Relaxed structures: P63/mmc Ti3Al(0001) on I4/mcm CuAl2(110)

3 cells of Ti3Al(0001) on 4 of CuAl2(110), with [01-10] along [001]; the film is strained by −1.6% and −3.6% in the plane and +1.4% along its normal. The learned potential PET-MAD placed the film on the substrate, for up to three pairs of terminations. DFT then relaxed up to 6 Å on each side of the interface, with the rest of the substrate held and the rest of the film rigid, and the same atoms of each slab alone.

The interface (63 Al, 24 Cu and 45 Ti atoms), relaxed in r2SCAN+rVV10:
132
Lattice="9.5824 0 0 4.7912 8.4711 0 0 0 35.84" pbc="T T F"
Al 4.783 0.748 6.791
Al 9.574 0.748 6.791
Al 4.786 3.498 6.789
Al 9.577 3.498 6.789
Al 7.179 4.984 6.791
Al 11.97 4.984 6.791
Al 7.182 7.733 6.789
Al 11.973 7.733 6.789
Al 2.391 2.121 8.04
Al 7.183 2.121 8.04
Al 4.787 6.357 8.04
Al 9.578 6.357 8.04
Cu 1.195 0.005 8.925
Cu 3.589 0.005 8.928
Cu 5.986 0.005 8.925
Cu 8.381 0.005 8.928
Cu 3.59 4.241 8.925
Cu 5.985 4.24 8.928
Cu 8.381 4.241 8.925
Cu 10.776 4.24 8.928
Al 4.786 2.123 9.628
Al 9.577 2.123 9.628
Al 7.181 6.359 9.628
Al 11.973 6.359 9.628
Al 2.392 0.781 11.024
Al 7.184 0.781 11.024
Al 2.393 3.469 11.021
Al 7.185 3.469 11.021
Al 4.788 5.017 11.024
Al 9.579 5.017 11.024
Al 4.789 7.705 11.021
Al 9.58 7.705 11.021
Al 4.791 2.118 12.348
Al 9.582 2.118 12.348
Al 7.187 6.353 12.348
Al 11.978 6.353 12.348
Cu 1.199 0.006 13.101
Cu 3.594 0.003 13.121
Cu 5.986 0.002 13.111
Cu 8.383 0.002 13.115
Cu 3.595 4.235 13.106
Cu 5.992 4.235 13.11
Cu 8.389 4.232 13.111
Cu 10.781 4.237 13.122
Al 2.397 2.12 13.806
Al 7.187 2.118 13.793
Al 4.793 6.356 13.764
Al 9.58 6.355 13.793
Al 4.794 0.712 15.236
Al 9.589 0.73 15.209
Al 4.79 3.507 15.21
Al 9.582 3.528 15.238
Al 7.195 4.971 15.22
Al 11.992 4.955 15.232
Al 7.18 7.745 15.225
Al 11.974 7.742 15.224
Al 2.402 2.126 16.415
Al 7.193 2.114 16.41
Al 4.793 6.353 16.364
Al 9.582 6.355 16.408
Cu 1.198 0.008 17.411
Cu 8.387 0.004 17.419
Cu 3.606 4.242 17.433
Cu 5.999 4.224 17.398
Cu 10.792 4.237 17.449
Cu 10.786 8.469 17.447
Cu 8.387 4.241 17.456
Cu 8.381 8.469 17.451
Al 4.798 2.124 17.582
Al 9.588 2.113 17.582
Al 7.183 6.355 17.613
Al 11.984 6.354 17.609
Ti 7.216 2.086 19.306
Ti 2.428 2.151 19.284
Ti 9.551 6.35 19.289
Al 4.778 6.355 19.471
Al 4.78 0.665 19.719
Al 9.575 3.571 19.722
Ti 9.575 0.693 19.841
Ti 4.777 3.54 19.84
Ti 11.989 4.916 19.839
Ti 7.178 4.954 19.84
Ti 7.172 7.76 19.841
Ti 11.994 7.8 19.836
Al 7.967 0.709 22.042
Ti 3.164 0.806 21.962
Ti 5.621 2.046 21.97
Ti 10.414 2.193 21.974
Ti 7.955 3.433 21.957
Al 3.177 3.534 22.043
Ti 5.528 5.009 22.01
Ti 10.268 4.967 21.973
Al 7.965 6.355 22.035
Ti 12.79 6.357 22.025
Ti 5.524 7.703 22.012
Ti 10.267 7.75 21.967
Al 4.778 0.707 24.345
Ti 9.566 0.712 24.345
Ti 2.412 2.148 24.345
Ti 7.198 2.089 24.346
Ti 4.775 3.536 24.345
Al 9.569 3.531 24.345
Ti 11.989 4.913 24.346
Ti 7.203 4.972 24.345
Al 4.778 6.355 24.345
Ti 9.566 6.36 24.345
Ti 7.198 7.737 24.346
Ti 11.994 7.795 24.345
Ti 3.168 0.705 26.712
Al 7.967 0.706 26.66
Ti 5.547 2.091 26.706
Ti 10.338 2.148 26.707
Al 3.176 3.53 26.66
Ti 7.96 3.529 26.712
Ti 10.338 4.915 26.706
Ti 5.547 4.971 26.707
Al 7.967 6.354 26.66
Ti 12.751 6.353 26.712
Ti 5.547 7.739 26.706
Ti 10.338 7.795 26.707
Ti 9.514 0.705 28.969
Ti 7.227 2.039 28.976
Ti 2.434 2.193 28.98
Ti 4.722 3.529 28.969
Ti 12.018 4.863 28.976
Ti 7.225 5.017 28.98
Ti 9.514 6.353 28.969
Ti 7.227 7.686 28.976
Ti 12.017 7.841 28.98
Al 4.782 0.705 29.081
Al 9.573 3.529 29.081
Al 4.782 6.353 29.081

The strained slab of P63/mmc Ti3Al(0001) alone (15 Al and 45 Ti atoms), relaxed in r2SCAN+rVV10:
60
Lattice="9.5824 0 0 4.7912 8.4711 0 0 0 23.04" pbc="T T F"
Al 4.79 0.706 6.788
Al 9.581 3.53 6.788
Al 4.79 6.354 6.788
Ti 9.569 0.699 6.926
Ti 7.213 2.069 6.87
Ti 2.432 2.176 6.895
Ti 4.778 3.523 6.926
Ti 12.004 4.893 6.87
Ti 7.224 5 6.895
Ti 9.569 6.347 6.926
Ti 7.213 7.716 6.87
Ti 12.015 7.824 6.895
Ti 3.173 0.718 9.145
Ti 7.964 3.542 9.145
Ti 12.755 6.365 9.145
Al 7.971 0.718 9.191
Ti 5.547 2.09 9.151
Ti 10.339 2.167 9.162
Al 3.18 3.541 9.191
Ti 10.338 4.914 9.151
Ti 5.548 4.991 9.162
Al 7.971 6.365 9.191
Ti 5.547 7.737 9.151
Ti 10.339 7.815 9.162
Al 4.783 0.713 11.518
Ti 9.57 0.717 11.518
Ti 7.203 2.095 11.52
Ti 2.416 2.153 11.518
Ti 4.779 3.541 11.518
Al 9.574 3.536 11.518
Ti 11.994 4.918 11.52
Ti 7.208 4.977 11.518
Al 4.783 6.36 11.518
Ti 9.57 6.365 11.518
Ti 7.203 7.742 11.52
Ti 11.999 7.8 11.518
Al 7.972 0.712 13.834
Al 3.181 3.535 13.834
Al 7.972 6.359 13.834
Ti 3.173 0.71 13.886
Ti 5.551 2.097 13.88
Ti 10.343 2.153 13.881
Ti 7.964 3.534 13.886
Ti 10.342 4.92 13.88
Ti 5.552 4.977 13.881
Ti 12.755 6.358 13.886
Ti 5.551 7.744 13.88
Ti 10.343 7.8 13.881
Ti 9.518 0.711 16.143
Ti 7.232 2.044 16.15
Ti 4.727 3.534 16.143
Ti 12.023 4.868 16.15
Ti 9.518 6.358 16.143
Ti 7.232 7.692 16.15
Ti 2.438 2.199 16.153
Ti 7.23 5.022 16.153
Ti 12.021 7.846 16.153
Al 4.786 0.711 16.254
Al 9.578 3.534 16.254
Al 4.786 6.358 16.254

The interface (63 Al, 24 Cu and 45 Ti atoms), relaxed in r2SCAN+rVV10:
132
Lattice="9.5824 0 0 4.7912 8.4711 0 0 0 35.84" pbc="T T F"
Al 4.788 2.121 6.746
Al 9.579 2.121 6.746
Al 7.183 6.357 6.746
Al 11.975 6.357 6.746
Cu 1.197 0.002 7.184
Cu 3.594 0 7.181
Cu 5.989 0.002 7.184
Cu 8.385 0 7.181
Cu 3.593 4.237 7.184
Cu 5.99 4.236 7.181
Cu 8.384 4.237 7.184
Cu 10.781 4.236 7.181
Al 2.395 2.119 7.894
Al 7.186 2.119 7.894
Al 4.791 6.355 7.894
Al 9.582 6.355 7.894
Al 4.79 0.754 9.287
Al 9.581 0.754 9.287
Al 4.79 3.489 9.286
Al 9.581 3.489 9.286
Al 7.186 4.99 9.287
Al 11.977 4.99 9.287
Al 7.185 7.725 9.286
Al 11.976 7.725 9.286
Al 2.396 2.118 10.62
Al 7.187 2.118 10.62
Al 4.792 6.354 10.62
Al 9.583 6.354 10.62
Cu 1.198 0 11.372
Cu 3.593 0 11.372
Cu 5.989 0 11.372
Cu 8.385 0 11.372
Cu 3.593 4.236 11.372
Cu 5.989 4.236 11.372
Cu 8.385 4.236 11.372
Cu 10.78 4.236 11.372
Al 4.791 2.118 12.142
Al 9.582 2.118 12.142
Al 7.187 6.353 12.142
Al 11.978 6.353 12.142
Al 2.408 0.771 13.447
Al 2.42 3.462 13.443
Al 7.216 3.451 13.434
Al 9.592 5.013 13.442
Al 9.6 7.699 13.434
Al 7.201 0.765 13.454
Al 4.795 4.997 13.458
Al 4.812 7.687 13.451
Al 4.99 2.085 14.891
Al 9.786 2.089 14.894
Al 7.353 6.326 14.909
Al 12.182 6.323 14.881
Cu 3.655 0.07 15.505
Cu 8.45 4.12 15.508
Cu 6.054 4.303 15.507
Cu 10.846 4.322 15.5
Cu 6.054 8.344 15.514
Cu 10.852 8.338 15.508
Cu 8.451 0.081 15.552
Cu 3.661 4.104 15.556
Al 2.527 2.07 16.985
Al 7.319 2.117 16.972
Al 4.93 6.334 17.017
Al 9.724 6.329 16.951
Al 4.95 0.718 17.512
Al 9.759 0.731 17.543
Al 4.963 3.463 17.544
Al 9.746 3.478 17.513
Al 7.354 4.917 17.546
Al 12.117 4.937 17.547
Al 7.362 7.738 17.548
Al 12.111 7.715 17.546
Ti 3.329 0.734 19.733
Al 8.139 0.678 19.747
Ti 5.795 2.131 19.708
Ti 10.591 2.091 19.707
Ti 8.117 3.471 19.735
Ti 10.536 4.98 19.743
Al 8.133 6.334 19.74
Ti 12.94 6.344 19.724
Ti 10.524 7.701 19.742
Ti 5.759 7.76 19.748
Al 3.352 3.534 19.754
Ti 5.759 4.914 19.756
Ti 6.535 0.698 22.03
Ti 4.123 2.144 22.027
Ti 8.914 2.07 22.026
Ti 11.33 3.515 22.036
Ti 4.117 4.905 22.048
Ti 8.907 4.963 22.026
Ti 6.535 6.342 22.047
Ti 8.907 7.72 22.027
Ti 13.699 7.782 22.041
Al 1.745 0.695 22.064
Al 6.538 3.516 22.066
Al 11.332 6.343 22.066
Ti 3.347 0.696 24.39
Al 8.142 0.691 24.39
Ti 5.775 2.131 24.39
Ti 10.562 2.073 24.391
Al 3.35 3.514 24.39
Ti 8.138 3.519 24.39
Ti 5.77 4.896 24.391
Ti 10.567 4.955 24.39
Al 8.142 6.338 24.39
Ti 12.929 6.343 24.39
Ti 10.562 7.72 24.391
Ti 5.775 7.779 24.39
Al 1.749 0.69 26.706
Al 6.54 3.513 26.706
Al 11.331 6.337 26.706
Ti 6.532 0.689 26.758
Ti 4.119 2.131 26.753
Ti 8.91 2.075 26.752
Ti 11.323 3.512 26.758
Ti 4.119 4.899 26.752
Ti 8.911 4.955 26.753
Ti 6.532 6.336 26.758
Ti 8.91 7.722 26.752
Ti 13.702 7.778 26.753
Ti 3.295 0.689 29.015
Ti 10.591 2.022 29.022
Ti 5.798 2.177 29.025
Ti 8.086 3.512 29.015
Ti 5.799 4.846 29.022
Ti 10.589 5 29.025
Ti 12.877 6.336 29.015
Ti 10.591 7.67 29.022
Ti 5.797 7.824 29.025
Al 8.145 0.689 29.126
Al 3.354 3.512 29.126
Al 8.145 6.336 29.126
